Relaxed structures from a DFT study of randomly placed Si vacancies in TiSi2 (Fddd); 2.9 per 100 lattice sites, or 4% of the Si sites

They can include metastable forms, forms that only their symmetry keeps from distorting, and reference structures, such as a clean host or a free molecule. Many lattices were held, and may come from another functional. Learned potentials proposed many of the starting structures, and made any amorphous part.

A periodic cell (134 Si and 70 Ti atoms), relaxed in PBEsol with the lattice free:
204
Lattice="-4.7559 -12.2234 4.2514 4.7607 4.0746 12.7598 -11.9115 8.1583 4.2538" pbc="T T T"
Si -1.087 -0.636 2.045
Si -1.211 -3.309 2.136
Ti -3.538 -1.969 2.138
Si -3.57 0.765 2.132
Si -4.76 -10.894 4.245
Ti 0.048 0.034 4.227
Si -2.415 1.282 4.235
Si -9.544 5.409 4.246
Ti -4.749 -8.15 4.252
Si -2.378 -6.833 4.254
Si -4.753 -5.4 4.262
Ti -7.131 -4.064 4.263
Ti -2.375 -4.066 4.262
Si -4.689 -2.693 4.275
Si -7.152 -1.338 4.255
Ti -4.786 0.006 4.252
Si -7.161 1.348 4.264
Si -9.535 2.746 4.264
Si -4.771 2.751 4.263
Ti -7.155 4.08 4.264
Si -1.229 0.656 6.332
Ti -5.978 -10.171 6.372
Si -3.566 -8.967 6.373
Si -10.637 -7.503 6.404
Si -6 -7.481 6.365
Ti -8.331 -6.109 6.38
Ti -3.576 -6.145 6.383
Si -10.711 -4.786 6.378
Si -5.943 -4.782 6.379
Si -1.187 -4.775 6.386
Si -8.334 -3.365 6.378
Si -3.55 -3.349 6.383
Ti -10.718 -2.033 6.374
Ti -5.964 -2.041 6.384
Ti -1.193 -2.013 6.355
Si -13.099 -0.692 6.381
Si -8.342 -0.691 6.383
Si -3.575 -0.724 6.391
Si -10.72 0.713 6.385
Si -5.959 0.701 6.389
Ti -8.343 2.046 6.394
Ti -3.578 2.02 6.387
Ti 1.157 2.027 6.384
Ti -13.104 2.055 6.387
Si -10.722 3.382 6.397
Si -5.948 3.37 6.379
Si -1.215 3.363 6.373
Si -8.335 4.798 6.39
Si -3.576 4.766 6.385
Ti -10.7 6.121 6.391
Ti -5.964 6.12 6.378
Si -4.751 -9.507 8.487
Ti -7.164 -8.2 8.49
Ti -2.385 -8.156 8.493
Si -9.507 -6.838 8.501
Si -4.777 -6.828 8.498
Si -11.911 -5.41 8.512
Si -7.137 -5.419 8.497
Si -2.38 -5.402 8.498
Ti -14.305 -4.052 8.501
Ti -9.519 -4.073 8.5
Ti -4.759 -4.056 8.503
Ti 0 -4.062 8.51
Si -11.899 -2.742 8.493
Si -7.145 -2.735 8.51
Si -2.352 -2.705 8.53
Si -14.303 -1.36 8.511
Si -9.526 -1.337 8.505
Si -4.763 -1.321 8.499
Si 0.01 -1.322 8.477
Ti -11.906 -0.001 8.512
Ti -7.154 0.009 8.516
Ti -2.37 -0.019 8.532
Si -9.532 1.35 8.517
Si -4.754 1.336 8.523
Si -0.034 1.293 8.511
Si -2.395 2.738 8.512
Si 2.417 2.703 8.486
Si -11.914 2.762 8.517
Si -7.144 2.753 8.516
Ti -9.536 4.094 8.508
Ti -4.774 4.086 8.52
Ti -0.003 4.055 8.499
Si -7.151 5.414 8.512
Si -2.39 5.412 8.51
Si -11.957 5.466 8.494
Si -9.518 6.887 8.504
Si -3.576 -7.449 10.623
Ti -5.958 -6.116 10.624
Ti -1.192 -6.114 10.627
Si -8.328 -4.787 10.628
Si -3.566 -4.775 10.621
Si -13.132 -4.731 10.635
Si -10.705 -3.369 10.629
Si -5.962 -3.38 10.632
Si -1.187 -3.272 10.63
Ti -13.07 -2.03 10.614
Ti -8.331 -2.032 10.632
Ti -3.598 -2.036 10.637
Ti 1.217 -2.028 10.625
Si -10.703 -0.688 10.639
Si -5.956 -0.692 10.638
Si -13.101 0.703 10.63
Si -8.336 0.716 10.639
Si 1.116 0.653 10.602
Ti -10.719 2.047 10.642
Ti -5.947 2.035 10.64
Ti -1.192 2.046 10.636
Si -8.34 3.398 10.633
Si -3.578 3.376 10.639
Si 1.198 3.359 10.62
Si -10.727 4.81 10.628
Si -5.962 4.809 10.638
Si -1.188 4.781 10.638
Ti -3.586 6.13 10.638
Ti -8.331 6.17 10.632
Si -10.677 7.499 10.634
Si -3.514 0.668 10.662
Si -5.997 7.499 10.657
Si -2.372 -6.854 12.743
Si -4.761 -5.419 12.746
Si -0.005 -5.404 12.746
Ti -2.379 -4.068 12.738
Si -0.019 -2.704 12.742
Si 2.356 1.34 12.739
Ti 2.368 4.082 12.738
Si -9.528 -5.399 12.759
Ti -11.895 -4.055 12.757
Ti -7.142 -4.072 12.762
Si -14.222 -2.703 12.802
Si -9.515 -2.731 12.765
Si -4.766 -2.731 12.762
Si -11.914 -1.358 12.768
Si -7.148 -1.33 12.765
Si -2.365 -1.32 12.756
Ti -9.528 0.007 12.769
Ti -4.77 0.01 12.769
Ti -0.01 -0.015 12.757
Si -11.909 1.339 12.761
Si -2.356 1.301 12.759
Si -7.146 1.352 12.762
Si -4.762 2.742 12.762
Si -9.528 2.752 12.762
Si 0.001 2.757 12.764
Ti -7.147 4.095 12.759
Ti -2.383 4.08 12.763
Si -9.522 5.434 12.754
Si -4.767 5.413 12.762
Si 0.013 5.445 12.776
Si -2.378 6.809 12.761
Si -7.15 6.865 12.783
Ti -9.494 8.211 12.753
Ti -4.759 8.155 12.772
Si -13.099 -0.76 14.85
Si -1.167 -7.438 14.878
Ti -3.571 -6.124 14.855
Si -5.941 -4.78 14.892
Si -1.199 -4.788 14.882
Si -8.317 -3.359 14.896
Si -3.574 -3.378 14.873
Si 1.185 -3.372 14.874
Ti -10.723 -2.066 14.886
Ti -5.948 -2.036 14.894
Ti -1.193 -2.048 14.905
Si -8.345 -0.694 14.898
Si -3.551 -0.711 14.882
Si 1.191 -0.69 14.89
Si -10.721 0.709 14.883
Si -5.956 0.701 14.893
Si -1.159 0.708 14.911
Ti -8.339 2.045 14.882
Ti -3.568 2.028 14.88
Si -10.722 3.391 14.885
Si -5.955 3.381 14.882
Si -1.198 3.374 14.887
Si -8.327 4.793 14.886
Si -3.586 4.764 14.889
Ti -5.954 6.126 14.888
Ti -1.213 6.107 14.895
Si -8.312 7.497 14.877
Si -3.577 7.458 14.895
Si -5.976 8.883 14.891
Ti -8.329 10.177 14.879
Si -2.382 -5.397 16.976
Ti -4.739 -4.092 17.024
Si -2.395 -2.767 17.026
Si -7.115 -2.739 17.032
Si -9.574 -1.388 17.024
Si -4.753 -1.333 17.013
Ti -11.911 -0.029 16.988
Ti -7.15 -0.003 17.012
Si -9.535 1.329 17.003
Si -4.765 1.337 17.009
Si -7.152 2.744 17.007
Ti -9.528 4.09 17.007
Ti -4.769 4.079 17.016
Si -7.145 5.425 17.02
Si -9.524 6.837 17.014
Ti -7.151 8.166 17.046
Si -7.132 10.916 17.013
Ti -8.319 -2.037 19.149
Si -10.723 -0.719 19.114
Si -8.341 0.705 19.135
Ti -10.718 2.052 19.116

A periodic cell (134 Si and 70 Ti atoms), relaxed in PBEsol with the lattice free:
204
Lattice="-11.9104 -4.0829 0.0148 2.3645 -12.2284 8.5083 -2.3923 8.1497 12.7664" pbc="T T T"
Ti -10.715 -6.16 2.136
Si -8.335 -4.821 2.132
Si -10.718 -3.397 2.141
Si -5.963 -3.376 2.132
Si -1.213 -3.388 2.124
Ti -8.33 -2.051 2.119
Ti -3.587 -2.037 2.12
Si -5.957 -0.71 2.137
Si -1.19 -0.708 2.131
Ti -9.557 -8.154 4.295
Si -7.146 -6.858 4.26
Si -2.417 -6.843 4.252
Si -9.54 -5.414 4.268
Si -4.779 -5.42 4.263
Si -0.029 -5.42 4.263
Ti -11.909 -4.085 4.273
Ti -7.16 -4.078 4.268
Ti -2.402 -4.078 4.258
Si -9.535 -2.743 4.257
Si -4.771 -2.745 4.251
Si -0.021 -2.745 4.253
Si -11.921 -1.334 4.289
Si -7.158 -1.325 4.269
Si -2.387 -1.335 4.256
Ti -4.752 0 4.257
Si -2.379 1.329 4.257
Si -8.354 -11.548 6.394
Ti -10.744 -10.205 6.411
Ti -5.979 -10.22 6.393
Si -8.348 -8.879 6.392
Si -3.585 -8.942 6.377
Si 1.188 -8.865 6.38
Si -10.741 -7.458 6.408
Si -5.959 -7.471 6.401
Si -1.21 -7.464 6.38
Ti -8.348 -6.139 6.39
Ti -3.591 -6.136 6.386
Si -10.723 -4.787 6.398
Si -5.968 -4.796 6.388
Si -1.213 -4.787 6.39
Si -8.356 -3.354 6.398
Si -3.579 -3.38 6.386
Ti -10.709 -2.018 6.406
Ti -5.946 -2.048 6.382
Ti -1.197 -2.041 6.388
Si -8.341 -0.725 6.388
Si -3.565 -0.708 6.386
Si -10.69 0.664 6.428
Si -5.945 0.701 6.381
Si -1.18 0.716 6.388
Ti -3.566 2.04 6.38
Si -1.245 3.413 6.409
Si -9.537 -14.977 8.519
Si -7.146 -13.566 8.505
Si -2.419 -13.527 8.494
Ti -9.55 -12.239 8.527
Ti -4.766 -12.207 8.504
Ti -0.004 -12.241 8.511
Si -7.168 -10.903 8.52
Si -2.414 -10.917 8.505
Si -9.549 -9.489 8.529
Si -4.755 -9.515 8.493
Si -0.018 -9.5 8.509
Ti -7.164 -8.16 8.524
Ti -2.403 -8.161 8.5
Si -9.544 -6.824 8.527
Si -4.778 -6.826 8.52
Si -0.02 -6.82 8.517
Si -11.916 -5.398 8.53
Si -7.165 -5.402 8.516
Si -2.403 -5.417 8.51
Ti -9.543 -4.058 8.527
Ti -4.787 -4.066 8.508
Ti -0.017 -4.078 8.516
Si -11.878 -2.717 8.531
Si -7.204 -2.698 8.486
Si -2.389 -2.74 8.513
Si -4.761 -1.336 8.51
Ti -11.893 -0.024 8.544
Ti -7.126 0.004 8.512
Ti -2.373 0.008 8.512
Si -9.498 1.274 8.538
Si -4.749 1.346 8.509
Si -7.113 2.752 8.491
Si -2.395 2.773 8.507
Ti -4.734 4.105 8.491
Si -8.35 -12.951 10.646
Si -5.961 -11.53 10.637
Si -1.214 -11.51 10.625
Ti 1.179 -10.188 10.641
Si -5.964 -8.859 10.634
Si -1.199 -8.851 10.63
Si 1.173 -7.448 10.649
Ti -5.978 -6.119 10.64
Ti -1.21 -6.108 10.634
Si -8.357 -4.776 10.642
Si -3.595 -4.777 10.637
Si -5.984 -3.368 10.629
Si -1.204 -3.37 10.645
Ti -8.366 -1.995 10.595
Ti -3.577 -2.043 10.637
Si -5.951 -0.704 10.64
Si -1.193 -0.706 10.642
Si -8.354 0.732 10.627
Si -3.559 0.695 10.639
Ti -5.953 2.026 10.637
Ti -1.205 2.059 10.638
Si -6.038 4.726 10.605
Ti -8.353 -10.201 10.652
Ti -3.578 -10.176 10.658
Si -10.737 -8.863 10.665
Si -8.358 -7.452 10.656
Si -3.573 -7.438 10.651
Ti -10.732 -6.121 10.658
Si -10.736 -3.305 10.65
Si -13.113 0.685 10.669
Ti -10.714 2.035 10.657
Si -3.596 3.379 10.651
Ti -3.601 6.113 10.658
Si -10.834 -0.668 10.833
Si -7.145 -1.307 12.72
Ti -7.185 4.046 12.749
Ti -7.159 -12.221 12.762
Si -9.536 -10.898 12.79
Si -4.771 -10.891 12.771
Si -7.158 -9.486 12.775
Si -2.378 -9.449 12.78
Ti -9.542 -8.165 12.791
Ti -4.789 -8.156 12.762
Ti -0.032 -8.13 12.781
Si -7.171 -6.805 12.778
Si -2.393 -6.832 12.777
Si -9.545 -5.386 12.774
Si -4.789 -5.416 12.763
Si -0.036 -5.436 12.792
Ti -11.922 -4.054 12.773
Ti -7.187 -4.05 12.763
Ti -2.4 -4.082 12.774
Si -0.011 -2.752 12.768
Si -9.564 -2.67 12.768
Si -4.781 -2.734 12.756
Si -2.387 -1.332 12.768
Ti -9.457 -0.004 12.824
Ti -4.75 0.015 12.761
Si -11.887 1.247 12.777
Si -7.163 1.341 12.762
Si -2.345 1.373 12.786
Si -4.776 2.742 12.769
Si -9.546 2.751 12.803
Ti -11.924 4.066 12.782
Ti -2.387 4.06 12.783
Si -9.521 5.369 12.753
Si -4.814 5.399 12.754
Si -2.386 6.797 12.769
Ti -10.724 -10.211 14.92
Ti -5.959 -10.198 14.897
Si -8.341 -8.866 14.917
Si -3.543 -8.827 14.884
Si -10.736 -7.463 14.913
Si -5.985 -7.457 14.901
Ti -8.359 -6.103 14.912
Ti -3.634 -6.116 14.902
Si -1.222 -4.883 14.903
Si -10.741 -4.777 14.891
Si -6.002 -4.763 14.884
Si -3.588 -3.386 14.9
Si -8.383 -3.293 14.895
Ti -1.208 -2.062 14.891
Ti -10.802 -2.014 14.891
Ti -5.982 -2.023 14.868
Si -3.592 -0.715 14.898
Si -10.706 0.64 14.924
Si -6.028 0.658 14.872
Si -1.212 0.719 14.885
Ti -8.353 2.008 14.912
Ti -3.619 2.011 14.903
Si -5.987 3.352 14.889
Si -13.155 -0.745 14.957
Si -9.546 -9.511 17.041
Si -4.815 -6.851 17.035
Si -9.524 -6.836 17.041
Si -0.028 -6.823 17.043
Si -11.924 -5.433 17.029
Si -7.16 -5.382 17.032
Si -2.409 -5.44 17.016
Ti -9.567 -4.085 17.014
Ti -4.808 -4.06 17.018
Ti -0.017 -4.092 17.013
Si -2.394 -2.758 17.018
Si -7.205 -2.726 16.964
Si -4.797 -1.376 17.028
Si -9.561 -1.343 17.023
Ti -7.19 -0.047 17.017
Ti -2.401 -0.009 17.021
Ti -7.137 -8.218 17.052
Si -11.937 -2.736 17.05
Ti -5.986 -6.1 19.146
Si -8.318 -4.765 19.139
Si -1.209 -3.391 19.144
Ti -3.582 -2.054 19.144
Si -10.738 -8.869 19.161
Si -8.299 -7.49 19.173
Ti -10.72 -6.132 19.156
Si -3.656 -4.75 19.16

A periodic cell (134 Si and 70 Ti atoms), relaxed in PBEsol with the lattice free:
204
Lattice="-11.9051 -0.0036 -4.2519 -2.384 -12.2322 8.502 -2.3819 8.1628 12.765" pbc="T T T"
Ti -10.713 -2.025 -2.133
Si -8.328 -0.694 -2.122
Si -10.727 0.749 -2.14
Si -11.898 -5.42 -0.006
Ti -9.504 -4.095 0.019
Si -7.165 -2.782 0.015
Si -11.878 -2.733 0.015
Si -9.511 -1.315 0
Si -4.781 -1.33 0.003
Ti -11.893 0.016 0.001
Ti -7.138 0.021 0
Ti -2.432 0.01 -0.007
Si -9.487 1.352 -0.003
Si -13.095 -7.421 2.071
Si -13.084 -4.786 2.134
Si -10.655 -3.416 2.149
Si -6.009 -3.408 2.119
Ti -13.095 -2.031 2.128
Ti -8.33 -2.037 2.138
Ti -3.583 -2.046 2.127
Si -10.705 -0.711 2.12
Si -5.956 -0.711 2.119
Si -1.175 -0.664 2.105
Si -13.098 0.697 2.122
Si -3.589 0.719 2.116
Si -8.311 0.764 2.13
Ti -10.73 2.04 2.122
Ti -5.983 2.06 2.112
Si -13.093 3.381 2.134
Ti -10.784 -6.16 2.153
Ti -9.527 -8.136 4.232
Si -7.164 -6.79 4.243
Si -4.777 -2.748 4.246
Si -11.896 -1.332 4.247
Ti -9.522 0.001 4.242
Ti -4.773 0.03 4.249
Si -2.374 1.345 4.231
Si -9.522 2.75 4.249
Si -11.944 -9.504 4.281
Si -9.584 -5.434 4.311
Si -4.747 -5.419 4.252
Ti -11.911 -4.074 4.263
Ti -7.16 -4.112 4.259
Ti -2.371 -4.075 4.253
Si -9.5 -2.805 4.256
Si -7.12 -1.299 4.261
Si -2.392 -1.333 4.256
Si -11.904 1.345 4.256
Si -7.122 1.324 4.278
Si -4.787 2.724 4.266
Ti -11.92 4.094 4.267
Ti -7.153 4.08 4.283
Si -8.338 -11.507 6.385
Ti -10.681 -10.156 6.385
Ti -5.933 -10.189 6.381
Si -13.086 -8.861 6.351
Si -8.326 -8.873 6.352
Si -3.52 -8.839 6.371
Si -10.696 -7.481 6.427
Si -5.929 -7.497 6.397
Ti -13.087 -6.153 6.379
Ti -8.328 -6.139 6.415
Ti -3.576 -6.117 6.386
Si -10.732 -4.837 6.383
Si -5.953 -4.808 6.378
Si -13.094 -3.385 6.381
Si -8.328 -3.382 6.398
Si -3.573 -3.36 6.377
Ti -5.955 -2.057 6.378
Ti -10.7 -2.039 6.368
Si -13.091 -0.7 6.379
Si -8.272 -0.676 6.356
Si -3.634 -0.669 6.393
Si -10.71 0.701 6.378
Ti -13.093 2.047 6.385
Ti -8.36 2.039 6.389
Ti -3.559 2.032 6.384
Si -5.96 3.273 6.389
Si -10.73 3.392 6.384
Si -13.108 4.808 6.388
Si -8.336 4.78 6.395
Si -7.16 -10.871 8.498
Si -14.308 -9.499 8.476
Ti -11.943 -8.173 8.521
Ti -7.132 -8.201 8.517
Ti -2.294 -8.065 8.486
Si -9.545 -6.942 8.515
Si -4.746 -6.906 8.507
Si -14.307 -6.817 8.503
Si -11.918 -5.428 8.52
Si -7.144 -5.449 8.52
Si -2.335 -5.413 8.495
Ti -14.29 -4.081 8.502
Ti -9.531 -4.113 8.514
Ti -4.754 -4.106 8.501
Si -7.138 -2.758 8.505
Si -11.902 -2.747 8.5
Si -2.381 -2.745 8.502
Si -14.285 -1.334 8.501
Si -9.505 -1.346 8.492
Si -4.78 -1.31 8.492
Ti -11.904 0.003 8.505
Ti -7.122 0.017 8.491
Ti -2.373 -0.002 8.506
Si -14.284 1.34 8.504
Si -9.529 1.332 8.509
Si -4.774 1.316 8.505
Si -11.911 2.749 8.511
Si -7.126 2.71 8.495
Si -2.39 2.742 8.513
Ti -14.286 4.106 8.517
Ti -9.528 4.074 8.506
Ti -4.772 4.074 8.507
Si -11.919 5.44 8.508
Si -7.15 5.404 8.514
Si -2.398 5.43 8.515
Si -9.515 6.825 8.517
Si -14.289 6.946 8.515
Ti -3.583 -10.192 10.565
Si -10.715 -8.873 10.644
Si -8.365 -7.49 10.622
Si -3.586 -7.488 10.602
Si -13.104 -7.448 10.641
Ti -10.719 -6.122 10.636
Ti -5.955 -6.144 10.628
Si -13.107 -4.77 10.641
Si -8.34 -4.797 10.64
Si -3.566 -4.798 10.628
Si -10.718 -3.371 10.633
Si -5.953 -3.388 10.623
Ti -13.095 -2.03 10.635
Ti -8.33 -2.046 10.626
Ti -3.576 -2.029 10.623
Si -10.706 -0.707 10.632
Si -5.959 -0.706 10.637
Si -13.086 0.718 10.634
Si -8.328 0.697 10.626
Si -3.579 0.721 10.618
Ti -10.712 2.034 10.629
Ti -5.945 2.04 10.644
Si -13.088 3.393 10.646
Si -8.342 3.359 10.643
Si -3.568 3.391 10.639
Si -10.722 4.78 10.631
Si -5.954 4.78 10.634
Ti -8.342 6.102 10.648
Si -5.971 7.443 10.639
Si -5.933 -8.875 10.653
Ti -3.577 6.137 10.651
Ti -14.284 0.011 12.738
Ti -4.767 -8.153 12.772
Si -11.92 -6.803 12.763
Si -7.158 -6.829 12.756
Si -14.303 -5.394 12.771
Si -9.534 -5.414 12.765
Si -4.778 -5.415 12.759
Ti -11.916 -4.063 12.764
Ti -7.152 -4.076 12.758
Si -14.304 -2.722 12.773
Si -9.53 -2.739 12.756
Si -4.766 -2.743 12.751
Si -11.909 -1.311 12.764
Si -7.148 -1.341 12.757
Ti -9.529 0.016 12.768
Ti -4.761 0.007 12.756
Si -11.892 1.378 12.799
Si -7.148 1.35 12.759
Si -4.755 2.749 12.76
Si -9.535 2.77 12.765
Ti -7.136 4.089 12.763
Si -4.758 5.428 12.771
Si -5.974 -7.457 14.887
Ti -13.105 -6.095 14.894
Ti -8.345 -6.132 14.889
Ti -3.581 -6.11 14.893
Si -10.718 -4.768 14.888
Si -5.97 -4.78 14.887
Si -15.501 -4.728 14.915
Si -8.343 -3.372 14.883
Si -3.577 -3.366 14.885
Si -13.097 -3.346 14.887
Ti -15.501 -2.031 14.926
Ti -10.71 -2.009 14.882
Ti -5.955 -2.037 14.878
Si -13.125 -0.678 14.898
Si -8.336 -0.687 14.887
Si -3.568 -0.692 14.877
Si -5.941 0.705 14.881
Si -10.712 0.809 14.89
Ti -8.314 2.054 14.889
Ti -3.565 2.054 14.878
Si -5.943 3.389 14.889
Si -3.563 4.814 14.9
Si -7.16 -5.409 17.017
Ti -14.261 -4.056 17.02
Ti -9.533 -4.063 17.017
Ti -4.777 -4.063 17.01
Si -11.907 -2.72 17.005
Si -7.151 -2.73 17.006
Si -9.52 -1.318 17.024
Si -4.766 -1.326 17.017
Ti -7.135 0.004 17.006
Si -4.756 1.343 17.009
Si -6.003 -3.369 19.111
